Relaxed point defects in Lu2ZnSe4 (R-3m)

Each is one defect in a periodic cell, named by the atoms that it adds and removes. Nearby atoms may have rearranged, and its site needn't be the most stable one. Unless it was free, the lattice is the bulk crystal's, which may come from another functional.

One Se vacancy (Lu36Se71Zn18), relaxed in r2SCAN:
125
Lattice="0 13.8538 0 11.9978 -20.7808 0 -3.9993 -2.309 -19.5481" pbc="T T T"
Lu 3.994 -9.234 -19.53
Lu -0.085 -2.271 -19.518
Lu -1.984 1.146 -19.451
Lu 1.924 1.209 -19.518
Lu -2.004 8.085 -19.531
Se 7.976 -18.459 -17.957
Se 3.974 -11.577 -17.958
Se 0.015 -4.58 -17.958
Se 6.032 -14.992 -17.945
Se 7.976 -11.619 -17.94
Se 2.052 -8.025 -17.94
Se 5.932 -8.045 -17.932
Se 4.002 -4.655 -17.945
Se -1.929 -1.123 -17.893
Se 0.008 2.232 -17.893
Se -2.065 5.812 -17.932
Zn 0.669 -0.387 -17.195
Zn 7.983 -13.855 -16.902
Zn 3.992 -6.913 -16.901
Lu 8.033 -9.226 -16.453
Lu 0.009 4.583 -16.453
Lu 4.128 -2.384 -16.334
Zn 8.054 -18.504 -15.484
Zn 4.022 -11.532 -15.472
Zn 0.001 -4.645 -15.472
Se 6.082 -10.351 -14.704
Se 8 -7.01 -14.704
Se 2.085 -3.424 -14.737
Se 5.971 -3.448 -14.654
Se 4.007 -0.094 -14.737
Se 0.046 -0.027 -14.656
Se -1.928 3.504 -14.704
Se 1.959 3.506 -14.711
Se 0.008 6.835 -14.704
Se -2.057 10.403 -14.711
Se 7.997 -13.863 -14.505
Se 4.006 -6.922 -14.505
Lu -1.942 -1.148 -13.104
Lu 1.983 -1.145 -13.07
Lu 0.023 2.255 -13.105
Lu 5.993 -14.995 -13.001
Lu 8.013 -11.534 -13.033
Lu 1.997 -8.1 -13.033
Lu 6.02 -8.09 -13.031
Lu 3.984 -4.621 -13.001
Lu -1.982 5.758 -13.031
Se 8.048 -9.218 -11.555
Se 0.008 4.566 -11.555
Se 3.98 -2.298 -11.535
Se 7.998 -16.132 -11.398
Se 6.036 -12.706 -11.395
Se 4.011 -9.204 -11.398
Se 2.023 -5.802 -11.394
Se 5.971 -5.789 -11.397
Se 0.012 -2.284 -11.418
Se -1.954 1.128 -11.438
Se 1.983 1.131 -11.419
Se -2.021 8.055 -11.398
Zn 8.007 -13.856 -10.403
Zn 4.005 -6.933 -10.401
Zn 0.008 -0.005 -10.423
Lu 8.015 -18.483 -9.781
Lu -0.002 -4.612 -9.77
Lu 3.993 2.308 -9.773
Zn 8.004 -9.235 -9.159
Zn 0.001 4.614 -9.16
Zn 4.002 -2.311 -9.139
Se 6.033 -10.369 -8.151
Se -0.002 6.886 -8.15
Se 10.028 -17.3 -8.147
Se 9.968 -10.374 -8.14
Se 8 -6.964 -8.143
Se 2.031 -3.446 -8.136
Se 5.974 -3.448 -8.144
Se 3.999 -0.034 -8.141
Se 1.97 3.481 -8.146
Se 7.998 -13.854 -8.008
Se 4.001 -6.924 -8.005
Se 0 -0.004 -8.02
Lu 9.995 -15.007 -6.509
Lu 7.993 -11.547 -6.511
Lu 5.995 -8.082 -6.507
Lu 10.002 -8.081 -6.51
Lu 4.004 -4.617 -6.505
Lu 6 -1.152 -6.511
Lu 1.995 -1.149 -6.507
Lu 0.001 2.303 -6.517
Lu 2.001 5.774 -6.513
Se 7.998 -9.24 -5.013
Se 4.002 -2.303 -5.011
Se -0.001 4.615 -5.027
Se 10.058 -19.66 -4.846
Se 7.993 -16.084 -4.835
Se 6.061 -12.735 -4.839
Se 9.927 -12.733 -4.837
Se 3.996 -9.157 -4.837
Se 2.058 -5.807 -4.845
Se 5.929 -5.815 -4.834
Se 0 -2.226 -4.835
Se 1.928 1.118 -4.837
Zn 7.992 -4.617 -4.063
Zn 3.995 2.311 -4.052
Zn -0.004 9.241 -4.064
Lu 7.995 -13.852 -3.115
Lu 3.978 -6.92 -3.113
Lu -0.017 0.015 -3.114
Zn 7.967 -9.27 -2.61
Zn 4.014 -2.264 -2.609
Zn 0.016 4.608 -2.626
Se 10.056 -15.042 -1.609
Se 6.037 -8.113 -1.59
Se 9.921 -8.128 -1.605
Se 7.99 -4.619 -1.572
Se 4.001 -4.528 -1.606
Se 2.046 -1.171 -1.59
Se 3.991 2.313 -1.555
Se 0.02 2.372 -1.583
Se 1.954 5.723 -1.584
Se -0.004 9.244 -1.573
Se 7.935 -11.513 -1.536
Se 5.94 -1.115 -1.535
Lu 10.005 -17.324 -0.008
Lu 9.977 -10.398 0.002
Lu 5.995 -3.442 0.002
Lu 0.009 6.924 -0.009
